Relaxed surfaces of Na3SbS4 (P-421c)

Miller indices refer to the conventional cell with roughly a = 7.2 Å, c = 7.3 Å. A slab's termination, or an adsorbate's site, needn't be the most stable one. Unless it was free, the lattice is the bulk crystal's, which may come from another functional.

A (101) slab (12 Na, 16 S and 4 Sb atoms), relaxed in r2SCAN with the first 8 atoms held:
32
Lattice="7.1336 0 0 0 10.2331 0 0 0 25.0491" pbc="T T F"
S 1.5 5.365 11.764
S 4.781 0.05 11.968
Na 3.567 7.478 12.123
Na 3.567 2.774 12.525
Na 0 7.89 12.525
Na 0 3.187 12.926
S 1.215 0.381 13.081
S 5.066 5.299 13.285
S 0.962 5.205 7.932
Na 0.049 2.48 8.013
Na 7.119 8.045 8.068
S 5.436 0.145 8.208
Na 3.427 4.865 9.555
Sb 3.724 0.156 9.845
S 2.379 2.084 9.751
S 2.204 8.61 9.751
Sb 7.067 5.218 10.035
S 5.564 6.999 10.063
S 5.833 3.25 10.318
Na 0.086 0.481 10.534
Na 3.653 10.183 14.515
S 2.266 7.414 14.731
S 1.997 3.665 14.986
Sb 3.5 5.446 15.014
Sb 0.157 0.275 15.204
S 5.771 2.054 15.298
S 5.945 8.58 15.298
Na 6.994 5.799 15.494
S 1.87 0.286 16.841
Na 3.552 2.619 16.981
Na 3.616 8.184 17.037
S 4.529 5.46 17.117

A (100) slab (12 Na, 16 S and 4 Sb atoms), relaxed in r2SCAN:
32
Lattice="7.1336 0 0 0 7.3368 0 0 0 28.5197" pbc="T T F"
S 2.389 5.146 7.502
S 5.13 2.258 7.661
Sb 3.614 3.644 8.775
Na 0.074 4.07 8.853
Na 3.581 7.291 9.027
Na 7.094 0.61 9.088
S 2.085 2.261 9.954
S 4.858 4.916 10.34
S 1.195 5.995 10.996
S 5.597 1.274 11.319
Na 3.478 3.036 12.394
Na 6.991 3.657 12.505
Na 3.593 6.688 12.467
Sb 7.132 7.307 12.528
S 1.483 1.335 13.709
S 5.912 6.008 14.045
S 2.345 4.997 14.475
S 5.05 2.333 14.811
Na 3.424 0.011 16.014
Sb 3.565 3.698 15.992
Na 7.045 0.633 16.126
Na 0.026 4.317 16.053
S 2.03 2.394 17.201
S 4.761 5.01 17.524
S 1.291 6.089 18.18
S 5.652 1.408 18.566
Na 3.527 3.058 19.432
Na 0.014 3.714 19.492
Sb 0.047 0.024 19.745
Na 3.64 6.935 19.667
S 1.564 1.411 20.858
S 5.956 5.859 21.018

A (110) slab (18 Na, 24 S and 6 Sb atoms), relaxed in r2SCAN:
48
Lattice="7.3368 0 0 0 10.0884 0 0 0 29.9526" pbc="T T F"
Na 7.216 2.362 7.93
S 0.971 5.085 7.945
Na 0.166 7.804 7.962
S 5.639 10.06 8.022
S 2.327 1.714 9.397
Na 3.375 5.278 9.599
Sb 3.887 10.067 9.616
S 2.549 8.126 9.705
S 5.547 3.444 9.878
Sb 7.187 5.091 10.003
S 6.209 7.186 10.352
Na 0.196 9.911 10.399
S 4.907 0.222 11.74
S 1.337 4.723 11.78
Na 3.101 2.508 12.169
Na 6.647 2.562 12.444
Na 4.247 7.57 12.416
Na 0.566 7.359 12.648
S 1.334 0.094 12.994
S 5.022 4.885 13.14
S 5.988 8.129 14.81
Na 3.646 10.055 14.821
S 2.323 6.913 14.854
Sb 7.329 10.04 14.928
Sb 3.661 4.996 15.025
S 5.991 1.868 15.099
S 2.32 3.084 15.142
Na 7.314 5.01 15.132
S 1.354 9.929 16.812
S 5.002 5.139 16.959
Na 4.235 2.315 17.305
Na 0.579 2.525 17.536
Na 2.978 7.606 17.509
Na 6.77 7.552 17.784
S 1.239 5.267 18.213
S 5.006 9.767 18.172
S 2.54 2.142 19.601
Na 3.864 4.866 19.553
Sb 3.518 0.046 19.949
S 1.879 8.488 20.074
S 6.218 3.082 20.247
Sb 0.219 5.023 20.337
Na 7.043 0.234 20.353
S 5.995 6.758 20.556
S 1.971 5.015 21.93
S 4.639 0.041 22.008
Na 3.834 2.759 21.991
Na 3.547 7.406 22.023

A (001) slab (12 Na, 16 S and 4 Sb atoms), relaxed in r2SCAN:
32
Lattice="7.1336 0 0 0 7.1336 0 0 0 28.4808" pbc="T T F"
S 4.878 2.033 7.371
S 2.256 5.101 7.371
Na 0 3.567 8.216
Sb 3.567 3.567 8.54
Na 0 0 9.018
Na 3.567 0 9.108
S 2.061 2.311 9.885
S 5.073 4.823 9.885
S 5.632 1.216 11.118
S 1.501 5.918 11.118
Na 0 3.567 11.805
Na 3.567 3.567 12.303
Sb 0 0 12.458
Na 3.567 0 12.958
S 1.232 1.512 13.748
S 5.902 5.621 13.748
S 4.799 2.054 14.733
S 2.335 5.079 14.733
Na 0 3.567 15.523
Sb 3.567 3.567 16.023
Na 0 0 16.178
Na 3.567 0 16.676
S 2.066 2.351 17.362
S 5.068 4.782 17.362
S 5.627 1.256 18.596
S 1.506 5.877 18.596
Na 0 3.567 19.373
Na 3.567 3.567 19.463
Sb 0 0 19.941
Na 3.567 0 20.265
S 1.311 1.534 21.11
S 5.823 5.599 21.11
